Relaxed surfaces of AlTiLiO4 (P4322)

Miller indices refer to the conventional cell with roughly a = 5.8 Å, c = 8.2 Å. A slab's termination, or an adsorbate's site, needn't be the most stable one. Unless it was free, the lattice is the bulk crystal's, which may come from another functional.

A (001) slab (16 Al, 16 Li, 64 O and 16 Ti atoms), relaxed in r2SCAN:
112
Lattice="8.1789 0 0 0 8.1789 0 0 0 31.0109" pbc="T T F"
Li 6.897 0.712 7.961
O 2.804 7.417 8.22
O 0.964 0.903 8.294
O 6.944 3.183 8.282
O 5.223 4.953 8.251
Ti 2.783 1.067 8.508
O 5.069 1.212 8.455
O 3.258 2.941 8.487
Al 5.097 3.14 8.55
Ti 7.015 5.035 8.506
O 0.912 5.317 8.461
O 7.321 7.086 8.463
Al 1.008 7.224 8.536
Li 4.037 6.185 9.119
Li 0.018 2.193 9.404
Ti 5.177 0.995 10.338
O 3.11 1.149 10.344
Ti 1.173 5.122 10.3
O 7.229 5.224 10.336
O 4.982 2.963 10.377
Al 3.123 3.09 10.43
O 0.894 7.061 10.365
Al 7.194 7.153 10.414
O 7.084 0.897 10.494
O 1.192 3.178 10.483
O 3.034 5.003 10.527
O 5.246 7.239 10.469
Li 6.097 4.077 11.485
Li 2.005 8.162 11.495
O 2.99 3.182 12.32
O 7.076 7.265 12.299
O 5.258 0.898 12.351
Al 7.192 0.988 12.423
O 1.176 5 12.358
Al 3.103 5.081 12.447
O 7.251 2.919 12.532
Ti 1.067 3.067 12.487
O 3.167 7.011 12.54
Ti 5.156 7.117 12.467
O 0.89 1.099 12.583
O 4.987 5.18 12.599
Li 4.085 2.035 13.445
Li 8.177 6.129 13.44
O 7.252 1.084 14.345
O 0.904 2.922 14.411
O 3.167 5.18 14.36
O 5 7.012 14.409
Al 0.972 0.979 14.464
Ti 7.06 2.98 14.499
Al 5.062 5.071 14.485
Ti 2.993 7.086 14.507
O 2.909 0.92 14.568
O 5.16 3.174 14.63
O 6.999 5.001 14.565
O 1.078 7.267 14.621
Li 2.034 4.091 15.508
Li 6.123 8.177 15.503
O 1.071 0.915 16.38
O 6.998 3.17 16.443
O 5.167 5.002 16.39
O 2.91 7.267 16.446
Ti 2.971 1.109 16.512
Al 5.061 3.11 16.547
Ti 7.082 5.182 16.504
Al 0.973 7.198 16.526
O 4.994 1.167 16.6
O 0.911 5.257 16.602
O 3.162 3.006 16.666
O 7.257 7.088 16.651
Li 8.175 2.055 17.566
Li 4.087 6.14 17.571
O 4.98 2.99 18.428
O 0.897 7.089 18.412
Ti 5.157 1.022 18.524
O 3.162 1.17 18.479
Ti 1.066 5.151 18.544
O 7.257 5.257 18.471
Al 3.102 3.101 18.588
Al 7.193 7.188 18.564
O 7.08 0.908 18.691
O 1.168 3.191 18.66
O 2.986 5.003 18.712
O 5.266 7.269 18.653
Li 2.008 0.013 19.526
Li 6.095 4.107 19.516
O 5.282 0.911 20.528
O 2.995 3.193 20.517
O 1.156 5.029 20.542
O 7.123 7.266 20.484
Al 7.212 1 20.581
O 0.893 1.127 20.633
Al 3.104 5.115 20.597
O 4.983 5.207 20.646
O 7.199 2.94 20.667
Ti 1.087 3.094 20.673
O 3.139 7.044 20.675
Ti 5.263 7.147 20.711
Li 4.108 1.896 21.607
Li 8.126 6.084 21.892
Al 1.008 0.95 22.461
O 7.347 1.148 22.524
Ti 6.872 3.023 22.503
Al 5.097 5.045 22.475
O 3.231 5.183 22.548
Ti 2.925 7.233 22.505
O 0.98 2.878 22.556
O 5.001 6.951 22.55
O 2.855 0.906 22.729
O 5.053 3.186 22.717
O 6.894 4.852 22.791
O 1.134 7.316 22.76
Li 2.808 3.378 23.05

A (001) slab (8 Al, 8 Li, 32 O and 8 Ti atoms), relaxed in r2SCAN with the first 25 atoms held:
56
Lattice="5.7834 0 0 0 5.7834 0 0 0 30.1282" pbc="T T F"
O 5.657 4.37 12.31
Al 4.392 0 12.447
Ti 4.424 2.892 12.447
O 3.069 4.367 12.364
O 3.069 1.417 12.53
O 5.657 1.414 12.584
Li 1.444 4.339 13.467
O 4.37 0.126 14.349
O 4.367 2.714 14.403
Al 0 1.391 14.486
Ti 2.892 1.36 14.486
O 1.414 0.126 14.623
O 1.417 2.714 14.569
Li 4.339 4.339 15.505
O 0.126 1.414 16.388
O 2.714 1.417 16.442
Al 1.391 0 16.525
Ti 1.36 2.892 16.525
O 2.714 4.367 16.608
O 0.126 4.37 16.662
Li 4.339 1.444 17.544
O 1.414 5.657 18.427
O 1.417 3.069 18.481
Al 0 4.392 18.564
Ti 2.892 4.424 18.564
Li 4.319 5.267 7.968
O 0.158 1.386 8.217
O 2.646 1.395 8.267
O 2.663 4.422 8.398
Al 1.393 0.043 8.535
Ti 1.396 2.759 8.503
O 0.151 4.414 8.458
Li 4.314 1.594 9.327
O 1.385 3.03 10.329
O 4.357 3.102 10.448
Al 5.771 4.392 10.414
O 1.396 5.636 10.354
Ti 2.911 4.423 10.455
O 4.361 5.671 10.482
Li 1.448 1.414 11.533
O 4.347 3.112 18.595
O 4.359 5.673 18.655
Li 1.433 1.443 19.56
O 5.659 4.408 20.444
O 3.054 4.403 20.5
Al 4.394 0.056 20.571
O 3.042 1.431 20.632
O 5.638 1.459 20.606
Ti 4.415 2.991 20.709
Li 1.42 4.268 21.811
O 4.408 0.224 22.479
Ti 2.753 1.32 22.492
Al 0.068 1.385 22.452
O 4.419 2.686 22.519
O 1.404 0.141 22.686
O 1.433 2.588 22.723

A (110) slab (12 Al, 12 Li, 48 O and 12 Ti atoms), relaxed in r2SCAN:
84
Lattice="8.1555 0 0 0 8.1789 0 0 0 26.9684" pbc="T T F"
Li 2.416 1.426 7.997
O 8.121 1.222 8.298
O 6.35 2.93 8.255
O 3.883 5.217 8.267
O 2.208 7.019 8.268
O 1.876 3.219 8.438
O 4.18 0.92 8.484
Ti 6.257 1.101 8.534
Al 8.143 3.046 8.527
O 0.193 4.967 8.455
Al 2.082 5.177 8.499
Ti 4.076 7.018 8.546
O 6.012 7.311 8.518
Li 5.11 4.063 9.167
Li 0.955 8.071 9.328
O 1.962 5.037 10.349
Ti 8.075 5.187 10.295
O 6.004 0.934 10.382
Al 4.077 1.022 10.395
Ti 2.084 3.101 10.442
O 0.096 3.202 10.374
O 4.226 7.276 10.396
O 2.187 1.123 10.465
O 4.019 2.954 10.52
O 6.185 5.261 10.518
O 8.009 7.098 10.541
Al 6.123 7.203 10.45
Li 7.165 2.056 11.483
Li 3.086 6.131 11.482
O 3.953 1.091 12.313
Al 2.057 0.982 12.369
O 2.143 2.915 12.363
O 8.059 5.275 12.371
O 6.247 7.1 12.353
Al 0.006 7.201 12.422
O 0.16 0.917 12.521
Ti 4.164 2.991 12.526
O 1.915 7.274 12.51
O 6.064 3.168 12.632
O 4.177 4.99 12.621
Ti 6.147 5.197 12.554
Li 5.089 0 13.49
Li 1.011 4.09 13.479
O 1.986 0.921 14.337
O 0.099 7.279 14.348
Ti 0.086 1.098 14.443
O 4.237 3.172 14.448
Ti 2.069 7.071 14.415
O 5.992 4.994 14.458
Al 4.084 5.067 14.546
O 6.221 1.175 14.605
Al 6.135 3.107 14.599
O 2.17 5.168 14.616
O 3.981 6.993 14.597
O 8.031 2.999 14.655
Li 3.087 2.033 15.486
Li 7.164 6.137 15.486
O 8.096 1.136 16.448
O 3.931 5.17 16.427
Ti 6.162 0.988 16.527
O 6.265 2.967 16.504
Al 2.045 5.065 16.518
O 2.107 7.008 16.451
O 4.174 0.887 16.595
Al 0 3.067 16.573
O 1.927 3.155 16.587
O 0.149 4.992 16.573
O 6.039 7.231 16.619
Ti 3.997 7.081 16.673
Li 5.032 4.198 17.641
Li 1.032 0.026 17.802
Al 4.065 1.043 18.441
Ti 2.179 2.988 18.434
Ti 8.154 5.25 18.422
O 5.954 0.87 18.53
O 0.102 3.169 18.485
O 1.935 4.957 18.451
Al 6.16 7.091 18.47
O 4.271 7.301 18.513
O 2.272 1.16 18.713
O 4.043 2.868 18.67
O 6.285 5.25 18.7
O 7.961 7.051 18.702
Li 6.494 2.663 18.971

A (210) slab (16 Al, 16 Li, 64 O and 16 Ti atoms), relaxed in r2SCAN:
112
Lattice="8.1555 0 0 0 12.9321 0 0 0 25.1006" pbc="T T F"
O 7.711 9.791 7.22
O 4.36 10.017 7.278
Al 6.089 10.188 7.62
O 2.423 5.145 7.659
Li 3.318 8.674 8.046
O 5.82 11.903 8.04
Al 4.042 11.555 8.124
O 2.193 11.715 8.148
O 5.991 5.342 8.185
Li 5.787 0.929 8.349
Ti 3.98 5.382 8.252
O 0.039 0.857 8.62
O 8.081 7.324 8.694
Ti 1.893 0.528 8.806
O 3.892 0.52 8.773
Al 0.058 9.163 8.765
O 4.167 7.106 8.853
Ti 6.328 7.124 8.946
Li 1.076 5.789 9.031
O 6.206 9.015 9.105
O 1.905 2.426 9.208
O 1.875 9.111 9.305
Li 7.213 12.199 9.277
O 6.204 2.656 9.449
Ti 0.107 2.553 9.488
Al 6.127 4.52 9.914
O 0.1 10.757 9.9
Al 1.977 10.9 9.905
O 3.877 11.066 9.939
O 8.018 4.415 9.994
O 4.213 4.69 9.987
O 2.028 12.78 10.503
Li 3.028 3.263 10.575
O 6.018 6.368 10.607
Li 5.063 9.641 10.625
Ti 4.133 12.817 10.607
O 6.008 0.1 10.729
O 2.18 6.46 10.735
Al 4.107 6.472 10.765
Ti 1.94 8.317 11.098
Ti 5.977 2.053 11.331
O 8.083 2.125 11.262
O 3.948 8.239 11.347
O 0.081 8.455 11.331
O 4.114 1.802 11.374
O 6.243 3.876 11.744
O 1.899 10.238 11.662
Ti 8.035 10.26 11.781
Al 8.134 3.993 11.868
Li 0.978 0.591 11.973
O 1.887 3.961 12.026
O 6.155 10.478 12.021
Li 7.097 7.1 12.058
Al 2.062 5.792 12.513
O 3.924 5.947 12.529
O 4.207 12.421 12.499
O 0.129 5.684 12.602
O 8.002 12.158 12.572
Al 6.14 12.313 12.588
Li 3.019 11.005 13.043
O 5.965 1.212 13.074
Li 5.056 4.582 13.127
O 2.077 7.627 13.08
Al 4.056 1.18 13.233
Ti 3.958 7.845 13.32
O 2.165 1.297 13.357
O 5.976 7.867 13.439
O 0.037 3.371 13.726
O 4.005 3.048 13.838
Ti 1.899 3.12 13.769
O 4.158 9.65 13.77
O 8.026 9.865 13.754
Ti 6.017 9.788 14.003
Al 0.029 11.633 14.336
O 1.93 5.072 14.372
O 6.258 11.645 14.365
Li 7.105 1.91 14.526
Ti 0.055 5.288 14.494
Li 0.986 8.464 14.476
O 1.94 11.737 14.494
O 6.105 5.325 14.598
O 0.135 0.483 15.113
O 3.94 0.758 15.106
Al 2.049 0.653 15.187
O 7.955 7.039 15.162
Al 6.055 7.205 15.195
O 4.178 7.348 15.201
Ti 4.185 2.62 15.613
O 2.126 2.517 15.651
Li 3.135 5.906 15.824
O 5.953 8.994 15.796
O 5.983 2.747 15.893
O 2.129 9.09 15.995
Li 5.154 12.316 16.069
O 0.089 10.999 16.247
Ti 2.25 10.98 16.155
Ti 5.971 4.644 16.295
O 7.97 4.653 16.328
Al 4.136 8.942 16.336
O 4.003 10.781 16.406
O 4.117 4.316 16.48
Li 1.709 4.244 16.752
Ti 8.058 12.723 16.849
O 1.913 12.762 16.915
O 6.271 6.389 16.953
Al 8.12 6.55 16.976
O 1.743 6.202 17.06
Li 7.395 9.431 17.055
O 6.5 0.028 17.442
Al 2.011 7.917 17.481
O 0.283 8.088 17.823
O 3.634 8.314 17.881

A (211) slab (20 Al, 20 Li, 80 O and 20 Ti atoms), relaxed in r2SCAN with the first 56 atoms held:
140
Lattice="9.998 0 0 -3.3071 11.0666 0 0 0 28.0114" pbc="T T F"
Al 4.989 2.301 11.585
Al 4.131 5.001 11.562
Ti -2.54 10.513 11.575
Li 8.319 1.77 11.849
Li 6.668 7.303 11.845
O 5.696 4.013 12.02
O 4.122 9.535 11.966
O 6.468 1.264 12.195
O 0.734 4.189 12.207
O 0.039 6.628 12.223
O 4.829 6.702 12.181
O 1.618 1.118 12.281
O -0.911 9.68 12.294
Al 1.663 5.766 12.725
Ti 3.317 0.306 12.845
O 4.283 1.912 13.308
O 3.288 4.927 13.265
O 8.496 4.857 13.312
O 2.55 7.402 13.274
O 1.708 10.502 13.312
O 6.856 10.36 13.403
O 9.245 1.999 13.55
O 7.583 7.628 13.552
Li 6.656 4.284 13.695
Li 5.005 9.822 13.697
Ti -0.01 3.739 13.931
Al 0.786 0.979 14.027
Al 5.848 1.055 13.981
Ti 4.113 6.491 14.041
Ti -0.787 6.61 13.967
Al -1.663 9.345 14.05
Li 3.323 3.281 14.31
Li 1.667 8.814 14.315
O 0.776 5.513 14.431
O -0.957 11.057 14.485
O 1.483 2.68 14.646
O 7.386 0.167 14.673
O 6.691 2.606 14.688
O 4.964 8.162 14.746
O -0.184 8.308 14.66
O 5.741 5.658 14.759
Al 8.316 1.744 15.19
Ti 6.662 7.351 15.31
O -0.058 0.905 15.731
O -0.795 3.38 15.739
O 5.15 0.835 15.777
O -1.638 6.48 15.777
O -2.369 8.956 15.773
O 3.511 6.338 15.868
O 4.238 3.606 16.017
O 2.592 9.043 16.016
Li 3.311 0.262 16.161
Li 1.659 5.8 16.162
Ti 5.866 2.588 16.433
Al -0.805 8.099 16.446
Ti 3.336 10.783 16.396
O -1.473 9.241 7.365
Ti 0.057 8.722 8.107
O 2.792 4.288 8.185
O 1.675 7.723 8.216
O 8.535 1.918 8.41
O 6.893 7.304 8.564
O 1.029 10.149 8.592
O 5.937 10.091 8.582
O 7.557 4.609 8.7
Li 5.141 6.904 8.817
Al -2.571 8.985 8.834
Li 6.766 1.281 8.89
Ti -0.159 0.739 9.131
Li 1.684 5.91 9.073
Ti -0.762 3.495 9.195
Ti 4.003 3.717 9.186
Al 2.428 9.074 9.177
Al -1.81 6.374 9.295
O 0.709 2.471 9.514
Li 3.251 0.15 9.61
O -0.23 5.328 9.628
O -0.911 8.019 9.553
O 5.682 2.652 9.725
O 4.025 8.202 9.702
O 3.386 10.616 9.726
O -1.872 10.833 9.708
O 4.941 5.203 9.807
Al 4.997 9.732 10.2
Ti 6.67 4.282 10.297
O 9.125 0.389 10.79
O 6.612 9 10.787
O 3.456 3.335 10.925
O 8.393 3.429 10.861
O 7.608 5.888 10.947
O 1.824 8.874 10.929
O 4.252 0.618 11.091
O 2.594 6.025 11.056
Li 1.62 2.776 11.251
Li -0.011 8.285 11.266
Ti 3.332 7.729 11.499
Al -0.797 5.1 11.554
Ti 2.59 10.618 11.557
Al 4.984 5.289 16.517
Al 4.134 8.001 16.501
Ti 0.769 2.54 16.572
Li 8.363 4.795 16.809
Li 6.711 10.358 16.834
O 7.44 1.449 16.889
O 6.493 4.29 17.046
O 5.706 7.018 16.954
O 0.783 7.211 17.049
O 1.699 4.111 17.06
O 0.067 9.654 17.109
O 4.859 9.712 17.124
O 2.425 1.643 17.168
Al 1.667 8.795 17.679
Ti 3.265 3.358 17.84
O 4.986 2.451 18.209
O -1.475 7.855 18.234
O 3.299 7.876 18.212
O 2.562 10.454 18.248
O 4.341 4.911 18.285
O 0.204 2.278 18.383
O -0.776 5.07 18.533
O -2.33 10.647 18.474
Li 8.341 1.832 18.604
Li 6.912 6.896 18.627
Al 1.742 1.21 18.833
Al 5.965 4.037 18.838
Ti 0.213 6.696 18.751
Ti -0.795 9.686 18.8
Ti 4.106 9.477 18.888
Li 4.875 0.799 19.196
Li 3.274 6.216 19.189
O 0.766 8.468 19.311
O 2.314 2.932 19.428
Al 0.747 3.969 19.421
O 1.522 5.644 19.431
O 3.11 0.207 19.527
O 7.234 2.959 19.456
O 6.745 5.393 19.727
Al 8.185 4.352 19.944
O 4.944 9.663 20.279
O -0.358 3.925 20.759
